Relaxed point defects in La6WO12 (R-3)

Each is one defect in a periodic cell, named by the atoms that it adds and removes. Nearby atoms may have rearranged, and its site needn't be the most stable one. Unless it was free, the lattice is the bulk crystal's, which may come from another functional.

One O vacancy (La18O35W3), loosely relaxed in r2SCAN:
56
Lattice="0 0 -9.9353 5.1525 -8.9245 0 -5.1525 -8.9245 0" pbc="T T T"
La -0.798 -14.153 -9.791
La 2.44 -11.462 -9.782
W 5.071 -8.837 -9.765
La -1.439 -10.077 -9.738
O 1.391 -13.576 -9.203
O -2.205 -12.209 -9.233
O 0.815 -9.884 -9.193
O -3.486 -8.729 -9.066
O -0.307 -1.664 -9.083
O 3.854 -7.513 -8.965
O -1.629 -6.345 -7.658
O 0.472 -4.416 -7.686
O 1.084 -7.177 -7.649
O -0.774 -13.905 -7.314
O 2.21 -11.552 -7.334
O -1.336 -10.203 -7.307
La 1.574 -13.749 -6.802
La -2.392 -12.332 -6.835
La 0.86 -9.625 -6.772
W -0.016 -5.971 -6.605
La 3.59 -7.043 -6.453
La -2.745 -8.492 -6.447
La -0.819 -2.27 -6.447
O 0.797 -15.829 -5.921
O -3.776 -10.623 -5.925
O 3.029 -9.24 -5.907
O 1.587 -5.593 -5.557
O -1.116 -4.732 -5.571
O -0.512 -7.512 -5.537
O 1.122 -13.113 -4.362
O -1.582 -12.226 -4.414
O 0.517 -10.324 -4.354
O -2.996 -8.616 -4.034
O 3.8 -7.22 -4.011
O -0.773 -2.04 -4.05
La -3.563 -10.811 -3.571
La 0.825 -15.596 -3.433
La 2.801 -9.337 -3.422
W 0.006 -11.901 -3.328
La -0.821 -8.247 -3.121
La 2.387 -5.534 -3.142
La -1.57 -4.094 -3.141
O 1.362 -7.646 -2.634
O -2.151 -6.29 -2.622
O 0.81 -3.869 -2.589
O -0.514 -13.447 -2.287
O 1.605 -11.553 -2.251
O -1.129 -10.7 -2.261
O 0.474 -16.074 -0.913
O 3.393 -9.275 -0.921
O 2.161 -5.619 -0.754
O -0.796 -7.998 -0.713
O -1.377 -4.282 -0.74
La 1.575 -7.8 -0.168
La -2.427 -6.398 -0.191
La 0.812 -3.809 -0.152

One O vacancy (La18O35W3, charge +2), relaxed in HSE06:
56
Lattice="0 0 -9.9353 5.1525 -8.9245 0 -5.1525 -8.9245 0" pbc="T T T"
W -0.007 -17.83 -9.908
La -0.84 -14.162 -9.79
La 2.352 -11.481 -9.809
La -1.616 -10.041 -9.723
O 1.348 -13.593 -9.228
O -2.154 -12.251 -9.192
O 0.732 -9.886 -9.148
O -3.562 -8.551 -8.859
O 4.061 -7.71 -8.899
O -0.486 -1.547 -8.833
O 1.077 -7.105 -7.682
O -1.579 -6.269 -7.69
O 0.535 -4.295 -7.617
O -0.835 -13.913 -7.319
O 2.173 -11.565 -7.316
O -1.567 -10.212 -7.182
La 1.535 -13.742 -6.828
La -2.351 -12.418 -6.804
La 0.781 -9.646 -6.778
W 0.038 -5.897 -6.615
La -2.59 -8.219 -6.52
La -0.929 -2.289 -6.522
La 3.587 -7.1 -6.445
O 0.779 -15.811 -5.951
O 2.942 -9.275 -5.939
O 1.616 -5.566 -5.569
O -1.136 -4.695 -5.614
O -0.472 -7.422 -5.538
O 1.039 -13.109 -4.407
O -1.657 -12.176 -4.358
O 0.491 -10.344 -4.369
O -2.985 -8.715 -4.196
O -0.584 -2 -4.188
O 3.783 -7.242 -4.051
La 0.83 -15.6 -3.541
La 2.809 -9.367 -3.507
W -0.004 -11.907 -3.327
La -3.508 -10.783 -3.233
La -1.515 -4.094 -3.164
La -0.811 -8.262 -3.133
La 2.385 -5.562 -3.11
O -2.155 -6.283 -2.675
O 1.386 -7.719 -2.607
O 0.794 -3.932 -2.573
O -0.518 -13.464 -2.281
O 1.613 -11.571 -2.299
O -1.09 -10.696 -2.224
O 0.52 -16.363 -1.1
O -3.993 -10.197 -0.983
O 3.587 -9.325 -1.049
O -0.813 -7.995 -0.72
O 2.146 -5.657 -0.697
O -1.387 -4.235 -0.735
La 1.53 -7.841 -0.191
La -2.396 -6.355 -0.235
La 0.813 -3.717 -0.139

One O vacancy (La18O35W3, charge +1, atomic moments summing to 0.3 μB), loosely relaxed in HSE06:
56
Lattice="0 0 -9.9353 5.1525 -8.9245 0 -5.1525 -8.9245 0" pbc="T T T"
W 5.147 -8.917 -9.921
La -0.841 -14.165 -9.771
La 2.378 -11.482 -9.784
La -1.596 -10.034 -9.741
O 1.351 -13.598 -9.23
O -2.15 -12.235 -9.211
O 0.761 -9.881 -9.187
O -3.557 -8.564 -8.878
O 4.062 -7.714 -8.896
O -0.499 -1.551 -8.862
O 1.08 -7.136 -7.68
O -1.602 -6.294 -7.675
O 0.514 -4.343 -7.648
O -0.826 -13.921 -7.326
O 2.181 -11.57 -7.332
O -1.461 -10.211 -7.245
La 1.548 -13.753 -6.826
La -2.367 -12.366 -6.812
La 0.809 -9.636 -6.798
W 0.019 -5.925 -6.62
La -2.668 -8.337 -6.488
La -0.877 -2.288 -6.469
La 3.596 -7.088 -6.438
O 0.79 -15.804 -5.928
O 2.968 -9.268 -5.928
O -0.495 -7.465 -5.555
O 1.609 -5.594 -5.572
O -1.121 -4.715 -5.596
O 1.063 -13.105 -4.391
O -1.631 -12.197 -4.372
O 0.498 -10.342 -4.369
O -2.991 -8.662 -4.115
O -0.688 -2.012 -4.106
O 3.787 -7.23 -4.04
La 0.83 -15.591 -3.522
La 2.785 -9.35 -3.504
W -0.002 -11.9 -3.325
La -3.544 -10.788 -3.343
La -0.826 -8.244 -3.134
La 2.388 -5.553 -3.122
La -1.53 -4.086 -3.148
O 1.37 -7.687 -2.606
O -2.158 -6.275 -2.645
O 0.797 -3.929 -2.586
O -0.516 -13.453 -2.273
O 1.606 -11.565 -2.283
O -1.099 -10.688 -2.245
O 0.512 -16.341 -1.091
O 3.57 -9.3 -1.058
O -4.014 -10.18 -1.019
O -0.807 -7.984 -0.717
O 2.152 -5.642 -0.702
O -1.373 -4.241 -0.725
La 1.539 -7.828 -0.192
La -2.398 -6.359 -0.208
La 0.822 -3.693 -0.155

One O vacancy (La18O35W3), relaxed in HSE06:
56
Lattice="0 0 -9.9353 5.1525 -8.9245 0 -5.1525 -8.9245 0" pbc="T T T"
W 5.143 -8.918 -9.928
La -0.836 -14.18 -9.777
La 2.378 -11.474 -9.776
La -1.6 -10.036 -9.733
O 1.356 -13.6 -9.243
O -2.138 -12.244 -9.223
O 0.76 -9.872 -9.2
O -3.561 -8.555 -8.88
O 4.055 -7.701 -8.899
O -0.518 -1.541 -8.878
O 1.104 -7.17 -7.668
O -1.64 -6.31 -7.667
O 0.532 -4.283 -7.637
O -0.8 -13.941 -7.35
O 2.172 -11.561 -7.351
O -1.449 -10.218 -7.262
La 1.568 -13.753 -6.826
La -2.352 -12.384 -6.807
La 0.8 -9.604 -6.797
W 0.017 -5.925 -6.62
La -2.693 -8.359 -6.484
La -0.878 -2.309 -6.463
La 3.586 -7.087 -6.447
O 0.79 -15.786 -5.908
O 2.963 -9.273 -5.912
O -0.536 -7.527 -5.574
O 1.677 -5.593 -5.579
O -1.124 -4.707 -5.583
O 1.072 -13.101 -4.386
O -1.62 -12.195 -4.379
O 0.499 -10.338 -4.366
O -3.003 -8.653 -4.077
O -0.691 -2.02 -4.095
O 3.791 -7.237 -4.027
La 0.83 -15.578 -3.52
La 2.782 -9.355 -3.503
W -0.005 -11.894 -3.324
La -3.549 -10.785 -3.345
La -0.826 -8.232 -3.155
La 2.375 -5.551 -3.15
La -1.539 -4.088 -3.148
O 1.369 -7.68 -2.616
O -2.153 -6.272 -2.641
O 0.79 -3.928 -2.588
O -0.521 -13.45 -2.274
O 1.609 -11.561 -2.275
O -1.102 -10.683 -2.245
O 0.512 -16.331 -1.097
O 3.559 -9.291 -1.075
O -4.004 -10.184 -1.002
O -0.806 -7.986 -0.717
O 2.147 -5.643 -0.704
O -1.371 -4.24 -0.716
La 1.545 -7.825 -0.185
La -2.394 -6.367 -0.198
La 0.822 -3.697 -0.133
